Relaxed structures from a DFT study of these cases:
- Al vacancy in OsAl (Pm-3m)
- interstitial Os in OsAl (Pm-3m)
- interstitial Al in OsAl (Pm-3m)
- Os on Al's site in OsAl (Pm-3m)
- Os vacancy in OsAl (Pm-3m)
- Al on Os's site in OsAl (Pm-3m)

They can include metastable forms and reference structures, such as a clean host or a free molecule. Learned potentials proposed many of the starting structures, and made any amorphous part.

A periodic cell (Al109Os107), relaxed in r2SCAN:
216
Lattice="8.9941 8.9941 8.9941 -8.9941 8.9941 -8.9941 -8.9941 -8.9941 8.9941" pbc="T T T"
Os -7.495 7.555 -7.495
Al -8.989 6.002 -6.001
Al -6.001 6.002 -6.001
Al -5.936 8.934 -5.936
Os -10.491 4.498 -4.499
Os -4.499 4.498 -4.499
Os -7.495 7.492 -4.494
Os -4.477 7.475 -4.477
Os -4.494 10.493 -4.494
Al -8.996 3 -2.998
Al -5.994 3 -2.998
Al -8.99 5.993 -2.995
Al -6 5.993 -2.995
Al -2.998 5.996 -2.998
Al -6.001 8.999 -3.004
Al -2.995 8.998 -2.995
Al -2.995 11.988 -2.995
Os -10.491 1.499 -1.496
Os -4.5 1.499 -1.496
Os -10.494 4.495 -1.497
Os -7.495 4.498 -1.5
Os -4.496 4.495 -1.497
Os -1.519 4.517 -1.519
Os -7.495 7.498 -1.496
Os -4.499 7.497 -1.5
Os -1.497 7.494 -1.497
Os -4.5 10.493 -1.496
Os -1.5 10.493 -1.5
Os -1.497 13.492 -1.497
Al -0.06 3.058 -0.06
Al -11.998 0.005 0.005
Al -8.991 0 0
Al -6 0 0
Al -2.992 0.005 0.005
Al -11.998 2.993 0.005
Al -8.991 2.998 0
Al -6 2.998 0
Al -2.992 2.993 0.005
Al -8.996 5.996 -0.002
Al -5.994 5.996 -0.002
Al -3.001 5.999 0.004
Al 0.005 5.99 0.005
Al -5.996 8.994 0.004
Al -2.998 8.992 -0.002
Al 0 8.998 0
Al -2.998 11.994 -0.002
Al 0 11.989 0
Al 0.005 14.996 0.005
Os -10.491 -1.496 1.499
Os -4.5 -1.496 1.499
Os -13.551 1.499 1.499
Os -10.479 1.499 1.499
Os -7.495 1.499 1.499
Os -4.511 1.499 1.499
Os -1.439 1.499 1.499
Al 1.499 1.499 1.499
Os 1.499 4.437 1.499
Os -10.491 4.494 1.499
Os -7.495 4.503 1.499
Os -4.5 4.494 1.499
Os -1.502 4.5 1.499
Os -7.495 7.489 1.499
Os -4.496 7.494 1.499
Os -1.496 7.498 1.499
Os 1.499 7.509 1.499
Os -4.491 10.493 1.499
Os -1.505 10.493 1.499
Os 1.499 10.493 1.499
Os -1.496 13.489 1.499
Os 1.499 13.477 1.499
Al -8.996 -2.998 3
Al -5.994 -2.998 3
Al -11.998 0.005 2.993
Al -8.991 0 2.998
Al -6 0 2.998
Al -2.992 0.005 2.993
Al -11.998 2.993 2.993
Al -8.991 2.998 2.998
Al -6 2.998 2.998
Al -2.992 2.993 2.993
Al -8.996 5.996 3
Al -5.994 5.996 3
Al -3.001 5.999 2.994
Al 0.005 5.99 2.993
Al 2.993 5.99 2.993
Al -5.996 8.994 2.995
Al -2.998 8.992 3
Al 0 8.998 2.998
Al 2.998 8.998 2.998
Al -2.998 11.994 3
Al 0 11.989 2.998
Al 2.998 11.989 2.998
Al -0.06 -0.06 3.058
Al -0.06 3.058 3.058
Al 3.058 3.058 3.058
Os 1.499 1.499 4.437
Os -10.491 -4.499 4.498
Os -4.499 -4.499 4.498
Os -10.494 -1.497 4.495
Os -7.495 -1.5 4.498
Os -4.496 -1.497 4.495
Os -1.519 -1.519 4.517
Os -10.491 1.499 4.494
Os -7.495 1.499 4.503
Os -4.5 1.499 4.494
Os -1.502 1.499 4.5
Os -10.494 4.495 4.495
Os -7.495 4.498 4.498
Os -4.496 4.495 4.495
Os -1.519 4.517 4.517
Os 1.499 4.5 4.5
Os 4.517 4.517 4.517
Os -7.495 7.498 4.495
Os -4.499 7.497 4.498
Os -1.497 7.494 4.495
Os 1.499 7.498 4.494
Os 4.495 7.494 4.495
Os -4.5 10.493 4.495
Os -1.5 10.493 4.498
Os 1.499 10.493 4.503
Os 4.498 10.493 4.498
Os 1.499 13.489 4.494
Al -8.989 -6.001 6.002
Al -6.001 -6.001 6.002
Al -8.99 -2.995 5.993
Al -6 -2.995 5.993
Al -2.998 -2.998 5.996
Al -8.996 -0.002 5.996
Al -5.994 -0.002 5.996
Al -3.001 0.004 5.999
Al 0.005 0.005 5.99
Al -8.996 3 5.996
Al -5.994 3 5.996
Al -3.001 2.994 5.999
Al 0.005 2.993 5.99
Al 2.993 2.993 5.99
Al -8.99 5.993 5.993
Al -6 5.993 5.993
Al -2.998 5.996 5.996
Al 0.004 5.999 5.999
Al 2.994 5.999 5.999
Al 5.996 5.996 5.996
Al -6.001 8.999 6.002
Al -2.995 8.998 5.993
Al -0.002 8.992 5.996
Al 3 8.992 5.996
Al 5.993 8.998 5.993
Al -2.995 11.988 5.993
Al 5.993 11.988 5.993
Os -7.495 -4.494 7.492
Os -4.477 -4.477 7.475
Os -7.495 -1.496 7.498
Os -4.499 -1.5 7.497
Os -1.497 -1.497 7.494
Os -7.495 1.499 7.489
Os -4.496 1.499 7.494
Os -1.496 1.499 7.498
Os 1.499 1.499 7.509
Os -7.495 4.495 7.498
Os -4.499 4.498 7.497
Os -1.497 4.495 7.494
Os 1.499 4.494 7.498
Os 4.495 4.495 7.494
Os -7.495 7.492 7.492
Os -4.477 7.475 7.475
Os -1.5 7.497 7.497
Os 1.499 7.494 7.494
Os 4.498 7.497 7.497
Os 7.475 7.475 7.475
Os -4.494 10.493 7.492
Os 1.499 10.493 7.489
Os 7.492 10.493 7.492
Os -7.495 -7.495 7.555
Al -5.936 -5.936 8.934
Al -5.936 8.934 8.934
Al 8.934 8.934 8.934
Al -6.001 -3.004 8.999
Al -2.995 -2.995 8.998
Al -5.996 0.004 8.994
Al -2.998 -0.002 8.992
Al 0 0 8.998
Al -5.996 2.995 8.994
Al -2.998 3 8.992
Al 0 2.998 8.998
Al 2.998 2.998 8.998
Al -6.001 6.002 8.999
Al -2.995 5.993 8.998
Al -0.002 5.996 8.992
Al 3 5.996 8.992
Al 5.993 5.993 8.998
Os -4.494 -4.494 10.493
Os -4.5 -1.496 10.493
Os -1.5 -1.5 10.493
Os -4.491 1.499 10.493
Os -1.505 1.499 10.493
Os 1.499 1.499 10.493
Os -4.5 4.495 10.493
Os -1.5 4.498 10.493
Os 1.499 4.503 10.493
Os 4.498 4.498 10.493
Os -4.494 7.492 10.493
Os 1.499 7.489 10.493
Os 7.492 7.492 10.493
Al -2.995 -2.995 11.988
Al -2.998 -0.002 11.994
Al 0 0 11.989
Al -2.998 3 11.994
Al 0 2.998 11.989
Al 2.998 2.998 11.989
Al -2.995 5.993 11.988
Al 5.993 5.993 11.988
Os -1.497 -1.497 13.492
Os -1.496 1.499 13.489
Os 1.499 1.499 13.477
Os 1.499 4.494 13.489
Al 0.005 0.005 14.996

A periodic cell (Al107Os109, net moment 1.9 μB), relaxed in r2SCAN:
216
Lattice="8.9941 8.9941 8.9941 -8.9941 8.9941 -8.9941 -8.9941 -8.9941 8.9941" pbc="T T T"
Os -7.486 7.486 -7.486
Al -8.994 5.99 -5.99
Al -5.98 5.98 -5.98
Al -5.99 8.994 -5.99
Os -10.492 4.493 -4.493
Os -7.497 4.493 -4.493
Os -4.497 4.497 -4.497
Os -7.491 7.491 -4.503
Os -4.493 7.497 -4.493
Os -4.493 10.492 -4.493
Al -11.992 2.997 -2.997
Al -8.994 2.996 -2.996
Al -5.996 2.997 -2.997
Al -3.014 3.014 -3.014
Al -8.994 5.999 -2.999
Al -5.997 5.997 -2.998
Al -2.997 5.996 -2.997
Al -5.999 8.994 -2.999
Al -2.996 8.994 -2.996
Al -2.997 11.992 -2.997
Os -13.497 1.503 -1.503
Os -10.494 1.499 -1.499
Os -7.494 1.499 -1.499
Os -4.491 1.503 -1.503
Os -1.508 1.508 -1.508
Os -10.492 4.497 -1.498
Os -7.496 4.497 -1.498
Os -4.501 4.501 -1.497
Os -1.503 4.491 -1.503
Os -7.495 7.495 -1.5
Os -4.497 7.496 -1.498
Os -1.499 7.494 -1.499
Os -4.497 10.492 -1.498
Os -1.499 10.494 -1.499
Os -1.503 13.497 -1.503
Al -14.979 0 0
Al -11.994 0 0
Al -8.994 0 0
Al -5.994 0 0
Al -3.009 0 0
Os 0 0 0
Al -11.993 2.995 0
Al -8.994 2.998 0
Al -5.995 2.995 0
Al -3.004 3.004 0
Al 0 3.009 0
Al -8.994 5.996 0
Al -5.998 5.998 0
Al -2.995 5.995 0
Al 0 5.994 0
Al -5.996 8.994 0
Al -2.998 8.994 0
Al 0 8.994 0
Al -2.995 11.993 0
Al 0 11.994 0
Al 0 14.979 0
Os -13.497 -1.503 1.503
Os -10.494 -1.499 1.499
Os -7.494 -1.499 1.499
Os -4.491 -1.503 1.503
Os -1.508 -1.508 1.508
Os -13.497 1.503 1.503
Os -10.494 1.499 1.499
Os -7.494 1.499 1.499
Os -4.491 1.503 1.503
Os -1.508 1.508 1.508
Os 1.508 1.508 1.508
Os -10.492 4.497 1.498
Os -7.496 4.497 1.498
Os -4.501 4.501 1.497
Os -1.503 4.491 1.503
Os 1.503 4.491 1.503
Os -7.495 7.495 1.5
Os -4.497 7.496 1.498
Os -1.499 7.494 1.499
Os 1.499 7.494 1.499
Os -4.497 10.492 1.498
Os -1.499 10.494 1.499
Os 1.499 10.494 1.499
Os -1.503 13.497 1.503
Os 1.503 13.497 1.503
Al -11.992 -2.997 2.997
Al -8.994 -2.996 2.996
Al -5.996 -2.997 2.997
Al -3.014 -3.014 3.014
Al -11.993 0 2.995
Al -8.994 0 2.998
Al -5.995 0 2.995
Al -3.004 0 3.004
Al 0 0 3.009
Al -11.992 2.997 2.997
Al -8.994 2.996 2.996
Al -5.996 2.997 2.997
Al -3.014 3.014 3.014
Al 0 3.004 3.004
Al 3.014 3.014 3.014
Al -8.994 5.999 2.999
Al -5.997 5.997 2.998
Al -2.997 5.996 2.997
Al 0 5.995 2.995
Al 2.997 5.996 2.997
Al -5.999 8.994 2.999
Al -2.996 8.994 2.996
Al 0 8.994 2.998
Al 2.996 8.994 2.996
Al -2.997 11.992 2.997
Al 0 11.993 2.995
Al 2.997 11.992 2.997
Os -10.492 -4.493 4.493
Os -7.497 -4.493 4.493
Os -4.497 -4.497 4.497
Os -10.492 -1.498 4.497
Os -7.496 -1.498 4.497
Os -4.501 -1.497 4.501
Os -1.503 -1.503 4.491
Os -10.492 1.498 4.497
Os -7.496 1.498 4.497
Os -4.501 1.497 4.501
Os -1.503 1.503 4.491
Os 1.503 1.503 4.491
Os -10.492 4.493 4.493
Os -7.497 4.493 4.493
Os -4.497 4.497 4.497
Os -1.497 4.501 4.501
Os 1.497 4.501 4.501
Os 4.497 4.497 4.497
Os -7.491 7.491 4.503
Os -4.493 7.497 4.493
Os -1.498 7.496 4.497
Os 1.498 7.496 4.497
Os 4.493 7.497 4.493
Os -4.493 10.492 4.493
Os -1.498 10.492 4.497
Os 1.498 10.492 4.497
Os 4.493 10.492 4.493
Al -8.994 -5.99 5.99
Al -5.98 -5.98 5.98
Al -8.994 -2.999 5.999
Al -5.997 -2.998 5.997
Al -2.997 -2.997 5.996
Al -8.994 0 5.996
Al -5.998 0 5.998
Al -2.995 0 5.995
Al 0 0 5.994
Al -8.994 2.999 5.999
Al -5.997 2.998 5.997
Al -2.997 2.997 5.996
Al 0 2.995 5.995
Al 2.997 2.997 5.996
Al -8.994 5.99 5.99
Al -5.98 5.98 5.98
Al -2.998 5.997 5.997
Al 0 5.998 5.998
Al 2.998 5.997 5.997
Al 5.98 5.98 5.98
Al -5.99 8.994 5.99
Al -2.999 8.994 5.999
Al 0 8.994 5.996
Al 2.999 8.994 5.999
Al 5.99 8.994 5.99
Os -7.486 -7.486 7.486
Os -7.491 -4.503 7.491
Os -4.493 -4.493 7.497
Os -7.495 -1.5 7.495
Os -4.497 -1.498 7.496
Os -1.499 -1.499 7.494
Os -7.495 1.5 7.495
Os -4.497 1.498 7.496
Os -1.499 1.499 7.494
Os 1.499 1.499 7.494
Os -7.491 4.503 7.491
Os -4.493 4.493 7.497
Os -1.498 4.497 7.496
Os 1.498 4.497 7.496
Os 4.493 4.493 7.497
Os -7.486 7.486 7.486
Os -4.503 7.491 7.491
Os -1.5 7.495 7.495
Os 1.5 7.495 7.495
Os 4.503 7.491 7.491
Os 7.486 7.486 7.486
Al -5.99 -5.99 8.994
Al -5.999 -2.999 8.994
Al -2.996 -2.996 8.994
Al -5.996 0 8.994
Al -2.998 0 8.994
Al 0 0 8.994
Al -5.999 2.999 8.994
Al -2.996 2.996 8.994
Al 0 2.998 8.994
Al 2.996 2.996 8.994
Al -5.99 5.99 8.994
Al -2.999 5.999 8.994
Al 0 5.996 8.994
Al 2.999 5.999 8.994
Al 5.99 5.99 8.994
Os -4.493 -4.493 10.492
Os -4.497 -1.498 10.492
Os -1.499 -1.499 10.494
Os -4.497 1.498 10.492
Os -1.499 1.499 10.494
Os 1.499 1.499 10.494
Os -4.493 4.493 10.492
Os -1.498 4.497 10.492
Os 1.498 4.497 10.492
Os 4.493 4.493 10.492
Al -2.997 -2.997 11.992
Al -2.995 0 11.993
Al 0 0 11.994
Al -2.997 2.997 11.992
Al 0 2.995 11.993
Al 2.997 2.997 11.992
Os -1.503 -1.503 13.497
Os -1.503 1.503 13.497
Os 1.503 1.503 13.497
Al 0 0 14.979
